Relaxed structures: Pm-3m CsBr(110) on P4/nmm ThOTe(001)

2 cells of CsBr(110) on 3 of ThOTe(001), with [001] along [100]; the film is strained by +2.6% and −3.3% in the plane and +0.3% along its normal. The learned potential PET-MAD placed the film on the substrate, for up to three pairs of terminations. DFT then relaxed up to 6 Å on each side of the interface, with the rest of the substrate held and the rest of the film rigid, and the same atoms of each slab alone.

The interface (12 Br, 12 Cs, 18 O, 18 Te and 18 Th atoms), relaxed in r2SCAN+rVV10:
78
Lattice="4.1307 0 0 0 12.3922 0 0 0 53.76" pbc="T T F"
Te 2.063 0 7.073
Te 2.063 4.131 7.073
Te 2.063 8.262 7.073
Th 4.127 2.065 8.624
Th 4.127 6.196 8.624
Th 4.127 10.326 8.624
O 0 -0.001 9.866
O 2.065 2.066 9.867
O 0 4.13 9.866
O 2.065 6.196 9.867
O 0 8.261 9.866
O 2.065 10.327 9.867
Th 2.063 0.001 11.134
Th 2.063 4.132 11.134
Th 2.063 8.262 11.134
Te 0 2.065 12.602
Te 0 6.196 12.602
Te 0 10.327 12.602
Te 2.065 0 14.73
Te 2.065 4.131 14.73
Te 2.065 8.261 14.73
Th 0 2.065 16.218
Th 0 6.196 16.218
Th 0 10.327 16.218
O 0 0 17.499
O 2.065 2.065 17.499
O 0 4.131 17.499
O 2.065 6.196 17.499
O 0 8.261 17.499
O 2.065 10.327 17.499
Th 2.065 0 18.78
Th 2.065 4.131 18.78
Th 2.065 8.261 18.78
Te 0 2.065 20.268
Te 0 6.196 20.268
Te 0 10.327 20.268
Te 2.065 0 22.396
Te 2.065 4.131 22.396
Te 2.065 8.261 22.396
Th 0 2.066 23.874
Th 0 6.196 23.894
Th 0 10.326 23.874
O 0 0 25.133
O 2.066 2.071 25.148
O 2.066 10.321 25.148
O 0 4.127 25.166
O 2.066 6.196 25.163
O 0 8.265 25.166
Th 2.066 0 26.404
Th 2.065 4.115 26.43
Th 2.065 8.278 26.43
Te 0 2.05 28.005
Te 0 6.196 27.98
Te 0 10.343 28.005
Cs 0.009 0.002 31.524
Br 2.075 3.135 31.487
Br 2.075 9.261 31.487
Cs 0.013 6.197 31.727
Br 2.076 0.003 34.508
Cs 0.011 3.084 34.521
Cs 0.011 9.312 34.521
Br 2.077 6.199 34.613
Cs 0.011 0.005 37.568
Br 2.077 3.103 37.568
Cs 0.011 6.202 37.568
Br 2.077 9.3 37.568
Br 2.077 0.005 40.599
Cs 0.011 3.103 40.599
Br 2.077 6.202 40.599
Cs 0.011 9.3 40.599
Cs 0.022 0.014 43.637
Br 2.068 3.101 43.642
Cs 0.022 6.21 43.637
Br 2.068 9.297 43.642
Br 2.077 0.001 46.665
Cs 0.013 3.103 46.654
Br 2.077 6.197 46.665
Cs 0.013 9.299 46.654

The strained slab of Pm-3m CsBr(110) alone (12 Br and 12 Cs atoms), relaxed in r2SCAN+rVV10:
24
Lattice="4.1307 0 0 0 12.3922 0 0 0 28.8" pbc="T T F"
Cs 0.019 0.007 6.836
Br 2.078 3.103 6.812
Cs 0.022 6.204 6.828
Br 2.076 9.302 6.812
Br 2.078 0.007 9.837
Cs 0.012 3.109 9.841
Br 2.078 6.204 9.827
Cs 0.011 9.301 9.841
Cs 0.012 0.011 12.891
Br 2.078 3.109 12.891
Cs 0.012 6.207 12.891
Br 2.078 9.305 12.891
Br 2.078 0.011 15.921
Cs 0.012 3.109 15.921
Br 2.078 6.207 15.921
Cs 0.012 9.305 15.921
Cs 0.023 0.019 18.959
Br 2.069 3.106 18.965
Cs 0.023 6.216 18.959
Br 2.069 9.302 18.965
Br 2.078 0.006 21.988
Cs 0.015 3.108 21.977
Br 2.078 6.202 21.988
Cs 0.015 9.305 21.977
